Relaxed structures: F-43m GaSb(111)A on R-3m Bi4Te3(10-14)

8 cells of GaSb(111)A on 2 of Bi4Te3(10-14), with [10-1] along [1-210]; the film is strained by +3.1% and +1.1% in the plane and −0.8% along its normal. The learned potential PET-MAD placed the film on the substrate, for up to three pairs of terminations. DFT then relaxed up to 6 Å on each side of the interface, with the rest of the substrate held and the rest of the film rigid, and the same atoms of each slab alone.

The strained slab of F-43m GaSb(111)A alone (56 Ga and 56 Sb atoms), relaxed in r2SCAN+rVV10:
112
Lattice="8.9078 0 0 0 15.1251 0 0 0 38.4" pbc="T T F"
Sb 2.072 5.933 7.05
Sb 6.526 13.496 7.049
Ga 6.527 0.48 8.935
Ga 0.244 4.881 8.944
Ga 3.901 4.88 8.943
Ga 2.073 8.044 8.936
Ga 4.699 12.444 8.943
Ga 8.354 12.444 8.942
Ga 2.073 0.883 9.575
Ga 6.527 8.446 9.575
Sb 4.372 2.193 9.712
Sb 8.682 2.193 9.712
Sb 6.527 5.818 9.706
Sb 4.228 9.756 9.712
Sb 8.825 9.756 9.712
Sb 2.073 13.381 9.706
Sb 2.073 5.942 10.558
Sb 6.527 13.505 10.559
Ga 4.331 2.162 12.48
Ga 8.725 2.162 12.48
Ga 6.528 5.89 12.473
Ga 4.271 9.724 12.48
Ga 8.784 9.724 12.48
Ga 2.074 13.453 12.473
Ga 2.074 5.933 13.057
Ga 6.528 13.495 13.059
Sb 2.074 3.394 13.464
Sb 6.528 3.394 13.464
Sb 4.301 7.175 13.464
Sb 8.755 7.175 13.464
Sb 2.074 10.956 13.464
Sb 6.528 10.956 13.464
Sb 4.301 14.738 13.464
Sb 8.755 14.738 13.464
Ga 2.074 3.405 16.117
Ga 6.528 3.405 16.117
Ga 4.301 7.186 16.117
Ga 8.755 7.186 16.117
Ga 2.074 10.967 16.117
Ga 6.528 10.967 16.117
Ga 4.301 14.749 16.117
Ga 8.755 14.749 16.117
Sb 2.074 0.873 16.964
Sb 6.528 0.873 16.964
Sb 4.301 4.654 16.964
Sb 8.755 4.654 16.964
Sb 2.074 8.436 16.964
Sb 6.528 8.436 16.964
Sb 4.301 12.217 16.964
Sb 8.755 12.217 16.964
Ga 2.074 0.884 19.616
Ga 6.528 0.884 19.616
Ga 4.301 4.665 19.616
Ga 8.755 4.665 19.616
Ga 2.074 8.447 19.616
Ga 6.528 8.447 19.616
Ga 4.301 12.228 19.616
Ga 8.755 12.228 19.616
Sb 4.301 2.134 20.463
Sb 8.755 2.134 20.463
Sb 2.074 5.915 20.463
Sb 6.528 5.915 20.463
Sb 4.301 9.696 20.463
Sb 8.755 9.696 20.463
Sb 2.074 13.477 20.463
Sb 6.528 13.477 20.463
Ga 4.301 2.144 23.116
Ga 8.755 2.144 23.116
Ga 2.074 5.926 23.116
Ga 6.528 5.926 23.116
Ga 4.301 9.707 23.116
Ga 8.755 9.707 23.116
Ga 2.074 13.488 23.116
Ga 6.528 13.488 23.116
Sb 2.074 3.394 23.962
Sb 6.528 3.394 23.962
Sb 4.301 7.175 23.962
Sb 8.755 7.175 23.962
Sb 2.074 10.956 23.962
Sb 6.528 10.956 23.962
Sb 4.301 14.738 23.962
Sb 8.755 14.738 23.962
Ga 2.075 3.388 26.61
Ga 6.527 3.376 26.626
Ga 4.286 7.179 26.624
Ga 8.766 7.177 26.624
Ga 2.074 10.938 26.626
Ga 6.528 10.951 26.61
Ga 4.312 14.739 26.624
Ga 8.74 14.742 26.624
Sb 2.073 0.841 27.476
Sb 6.525 0.854 27.46
Sb 4.308 4.641 27.476
Sb 8.747 4.638 27.477
Sb 2.071 8.416 27.46
Sb 6.527 8.404 27.476
Sb 4.293 12.201 27.477
Sb 8.762 12.204 27.476
Ga 6.519 0.855 30.108
Ga 2.067 1.453 30.067
Ga 0.394 4.315 30.06
Ga 3.743 4.319 30.057
Ga 2.065 8.417 30.108
Ga 6.521 9.016 30.067
Ga 4.848 11.878 30.06
Ga 8.197 11.882 30.057
Sb 4.34 2.067 31.258
Sb 8.703 2.063 31.261
Sb 2.067 5.941 31.256
Sb 4.249 9.625 31.261
Sb 8.794 9.63 31.258
Sb 6.521 13.504 31.256

The interface (56 Bi, 56 Ga, 56 Sb and 42 Te atoms), relaxed in r2SCAN+rVV10:
210
Lattice="8.9078 0 0 0 15.1251 0 0 0 64" pbc="T T F"
Bi 2.225 0.629 7.283
Bi 6.679 0.629 7.283
Te 4.45 2.676 7.296
Te 8.904 2.676 7.296
Bi 2.224 4.865 8.365
Bi 6.677 4.865 8.365
Te 0.003 7.001 8.614
Te 4.457 7.001 8.614
Bi 2.225 9.457 9.325
Bi 6.679 9.457 9.325
Te 0 11.481 9.785
Te 4.454 11.481 9.785
Bi 2.23 14.61 10.061
Bi 6.684 14.61 10.061
Bi 0.003 1.409 10.875
Bi 4.457 1.409 10.875
Te 2.227 4.144 11.216
Te 6.681 4.144 11.216
Bi 4.452 6.239 11.77
Bi 8.905 6.239 11.77
Te 2.228 8.551 12.26
Te 6.681 8.551 12.26
Bi 0 10.892 12.83
Bi 4.454 10.892 12.83
Te 2.227 12.925 13.462
Te 6.681 12.925 13.462
Bi 0 0.67 13.792
Bi 4.454 0.67 13.792
Bi 2.227 2.652 14.442
Bi 6.681 2.652 14.442
Te 0 5.521 14.772
Te 4.454 5.521 14.772
Bi 2.227 7.554 15.404
Bi 6.681 7.554 15.404
Te 0 9.879 15.931
Te 4.454 9.879 15.931
Bi 2.227 12.204 16.457
Bi 6.681 12.204 16.457
Te 0 14.237 17.089
Te 4.454 14.237 17.089
Bi 2.227 1.981 17.419
Bi 6.681 1.981 17.419
Bi 0 3.963 18.07
Bi 4.454 3.963 18.07
Te 2.227 6.833 18.399
Te 6.681 6.833 18.399
Bi 0 8.866 19.031
Bi 4.454 8.866 19.031
Te 2.227 11.19 19.558
Te 6.681 11.19 19.558
Bi 0 13.515 20.085
Bi 4.454 13.515 20.085
Te 2.227 0.423 20.717
Te 6.681 0.423 20.717
Bi 0 3.293 21.046
Bi 4.454 3.293 21.046
Bi 2.227 5.275 21.697
Bi 6.681 5.275 21.697
Te 0 8.144 22.027
Te 4.454 8.144 22.027
Bi 2.227 10.177 22.659
Bi 6.681 10.177 22.659
Te 0 12.502 23.185
Te 4.454 12.502 23.185
Bi 2.227 14.827 23.712
Bi 6.681 14.827 23.712
Te 0 1.735 24.344
Te 4.454 1.735 24.344
Bi 2.227 4.604 24.674
Bi 6.681 4.604 24.674
Bi 0 6.586 25.324
Bi 4.454 6.586 25.324
Te 2.227 9.456 25.654
Te 6.681 9.456 25.654
Bi 0 11.489 26.286
Bi 4.454 11.489 26.286
Te 2.232 13.772 26.948
Te 6.694 13.778 26.942
Bi 4.494 1.04 27.506
Bi 8.899 1.05 27.508
Te 6.692 3.08 27.895
Te 2.253 3.018 28.166
Bi 8.864 6.045 28.261
Bi 4.454 6.099 28.326
Bi 2.17 8.085 28.678
Bi 6.7 8.027 28.981
Te 4.467 10.849 29.304
Te 0.008 10.862 29.313
Bi 2.283 12.916 29.833
Bi 6.719 12.917 29.859
Te 0.017 0.042 30.468
Te 4.48 0.03 30.463
Bi 6.759 2.22 31.12
Bi 2.312 2.372 31.148
Te 4.54 4.438 31.226
Te 0.022 4.362 31.258
Bi 1.66 7.341 31.556
Bi 7.616 8.174 32.299
Ga 2.554 8.765 33.706
Ga 6.846 1.294 33.911
Ga 0.227 4.542 33.939
Ga 4.633 4.695 33.88
Ga 4.5 12.248 34.112
Ga 0.291 12.465 34.107
Sb 6.811 13.707 34.228
Sb 2.475 13.965 34.187
Sb 4.965 9.681 34.253
Sb 0.461 1.971 34.406
Sb 4.376 2.117 34.411
Sb 6.944 5.987 34.352
Sb 0.234 9.863 34.404
Sb 2.41 6.061 34.514
Ga 4.635 9.863 36.925
Ga 2.421 13.66 36.915
Ga 0.19 2.264 37.023
Ga 4.652 2.291 37.03
Ga 6.877 6.145 37.024
Ga 6.866 13.646 36.974
Ga 2.419 6.054 37.145
Ga 0.155 9.889 37.076
Sb 6.879 3.565 37.842
Sb 2.425 11.13 37.831
Sb 2.414 3.509 37.905
Sb 0.196 7.347 37.894
Sb 4.642 7.354 37.878
Sb 6.83 11.12 37.869
Sb 0.19 14.864 37.87
Sb 4.643 14.881 37.866
Ga 2.417 3.542 40.522
Ga 6.871 3.542 40.522
Ga 0.19 7.323 40.522
Ga 4.644 7.323 40.522
Ga 2.417 11.105 40.522
Ga 6.871 11.105 40.522
Ga 0.19 14.886 40.522
Ga 4.644 14.886 40.522
Sb 2.417 1.01 41.369
Sb 6.871 1.01 41.369
Sb 0.19 4.792 41.369
Sb 4.644 4.792 41.369
Sb 2.417 8.573 41.369
Sb 6.871 8.573 41.369
Sb 0.19 12.354 41.369
Sb 4.644 12.354 41.369
Ga 2.417 1.021 44.022
Ga 6.871 1.021 44.022
Ga 0.19 4.803 44.022
Ga 4.644 4.803 44.022
Ga 2.417 8.584 44.022
Ga 6.871 8.584 44.022
Ga 0.19 12.365 44.022
Ga 4.644 12.365 44.022
Sb 0.19 2.271 44.869
Sb 4.644 2.271 44.869
Sb 2.417 6.052 44.869
Sb 6.871 6.052 44.869
Sb 0.19 9.833 44.869
Sb 4.644 9.833 44.869
Sb 2.417 13.615 44.869
Sb 6.871 13.615 44.869
Ga 0.19 2.282 47.521
Ga 4.644 2.282 47.521
Ga 2.417 6.063 47.521
Ga 6.871 6.063 47.521
Ga 0.19 9.844 47.521
Ga 4.644 9.844 47.521
Ga 2.417 13.626 47.521
Ga 6.871 13.626 47.521
Sb 2.417 3.531 48.368
Sb 6.871 3.531 48.368
Sb 0.19 7.313 48.368
Sb 4.644 7.313 48.368
Sb 2.417 11.094 48.368
Sb 6.871 11.094 48.368
Sb 0.19 14.875 48.368
Sb 4.644 14.875 48.368
Ga 2.417 3.542 51.02
Ga 6.871 3.542 51.02
Ga 0.19 7.323 51.02
Ga 4.644 7.323 51.02
Ga 2.417 11.105 51.02
Ga 6.871 11.105 51.02
Ga 0.19 14.886 51.02
Ga 4.644 14.886 51.02
Sb 0.189 4.783 51.61
Sb 4.643 12.345 51.61
Sb 2.414 1.004 51.939
Sb 6.873 1.004 51.942
Sb 4.643 4.793 51.94
Sb 2.42 8.567 51.942
Sb 6.868 8.567 51.939
Sb 0.189 12.355 51.94
Ga 0.196 4.765 54.121
Ga 4.649 12.328 54.121
Ga 2.559 1.071 54.669
Ga 6.735 1.077 54.67
Ga 4.639 4.623 54.668
Ga 2.281 8.64 54.67
Ga 7.013 8.634 54.669
Ga 0.185 12.186 54.668
Sb 0.194 2.316 55.349
Sb 2.335 5.985 55.34
Sb 6.952 5.98 55.335
Sb 4.648 9.879 55.349
Sb 2.498 13.543 55.335
Sb 6.789 13.548 55.34
Sb 4.645 2.246 55.807
Sb 0.192 9.809 55.807
Ga 0.188 4.774 56.712
Ga 4.642 12.336 56.712

The strained slab of F-43m GaSb(111)A alone (56 Ga and 56 Sb atoms), relaxed in r2SCAN+rVV10:
112
Lattice="8.9078 0 0 0 15.1251 0 0 0 35.84" pbc="T T F"
Ga 6.883 1.229 6.71
Sb 0.455 2.13 6.72
Sb 4.405 2.132 6.72
Ga 0.034 4.721 6.712
Ga 4.824 4.723 6.71
Sb 6.883 6.369 6.731
Ga 2.429 8.791 6.71
Sb 4.909 9.692 6.719
Sb 8.858 9.694 6.72
Ga 0.369 12.285 6.711
Ga 4.488 12.283 6.711
Sb 2.43 13.93 6.73
Sb 2.429 6.069 6.803
Sb 6.883 13.632 6.803
Ga 0.205 2.276 9.409
Ga 4.657 2.276 9.409
Ga 6.885 6.062 9.415
Ga 0.203 9.839 9.409
Ga 4.66 9.838 9.409
Ga 2.432 13.624 9.414
Ga 2.432 6.059 9.498
Ga 6.886 13.621 9.498
Sb 2.432 3.512 10.313
Sb 6.885 3.524 10.297
Sb 0.197 7.31 10.315
Sb 4.667 7.31 10.315
Sb 2.432 11.086 10.296
Sb 6.885 11.075 10.313
Sb 0.213 14.873 10.315
Sb 4.65 14.873 10.315
Ga 2.432 3.511 12.959
Ga 6.885 3.511 12.959
Ga 0.204 7.293 12.959
Ga 4.658 7.293 12.959
Ga 2.432 11.074 12.959
Ga 6.885 11.074 12.959
Ga 0.204 14.855 12.959
Ga 4.658 14.855 12.959
Sb 2.431 0.98 13.806
Sb 6.885 0.98 13.806
Sb 0.204 4.761 13.806
Sb 4.658 4.761 13.806
Sb 2.431 8.542 13.806
Sb 6.885 8.542 13.806
Sb 0.204 12.323 13.806
Sb 4.658 12.323 13.806
Ga 2.432 0.99 16.458
Ga 6.885 0.99 16.458
Ga 0.204 4.772 16.458
Ga 4.658 4.772 16.458
Ga 2.432 8.553 16.458
Ga 6.885 8.553 16.458
Ga 0.204 12.334 16.458
Ga 4.658 12.334 16.458
Sb 0.204 2.24 17.305
Sb 4.658 2.24 17.305
Sb 2.431 6.021 17.305
Sb 6.885 6.021 17.305
Sb 0.204 9.802 17.305
Sb 4.658 9.802 17.305
Sb 2.431 13.584 17.305
Sb 6.885 13.584 17.305
Ga 0.204 2.251 19.958
Ga 4.658 2.251 19.958
Ga 2.432 6.032 19.958
Ga 6.885 6.032 19.958
Ga 0.204 9.813 19.958
Ga 4.658 9.813 19.958
Ga 2.432 13.595 19.958
Ga 6.885 13.595 19.958
Sb 2.431 3.5 20.805
Sb 6.885 3.5 20.805
Sb 0.204 7.282 20.805
Sb 4.658 7.282 20.805
Sb 2.431 11.063 20.805
Sb 6.885 11.063 20.805
Sb 0.204 14.844 20.805
Sb 4.658 14.844 20.805
Ga 2.432 3.511 23.457
Ga 6.885 3.511 23.457
Ga 0.204 7.293 23.457
Ga 4.658 7.293 23.457
Ga 2.432 11.074 23.457
Ga 6.885 11.074 23.457
Ga 0.204 14.855 23.457
Ga 4.658 14.855 23.457
Sb 0.203 4.752 24.047
Sb 4.657 12.315 24.047
Sb 2.429 0.973 24.375
Sb 6.888 0.974 24.379
Sb 4.658 4.762 24.377
Sb 2.434 8.536 24.379
Sb 6.882 8.536 24.375
Sb 0.204 12.324 24.377
Ga 0.21 4.734 26.558
Ga 4.664 12.297 26.558
Ga 2.573 1.041 27.106
Ga 6.749 1.046 27.106
Ga 4.654 4.592 27.105
Ga 2.295 8.609 27.106
Ga 7.027 8.603 27.106
Ga 0.2 12.155 27.105
Sb 0.209 2.285 27.785
Sb 6.967 5.949 27.772
Sb 2.349 5.954 27.777
Sb 4.663 9.848 27.785
Sb 2.513 13.512 27.772
Sb 6.803 13.517 27.777
Sb 4.66 2.215 28.243
Sb 0.206 9.778 28.243
Ga 0.202 4.743 29.149
Ga 4.656 12.305 29.149
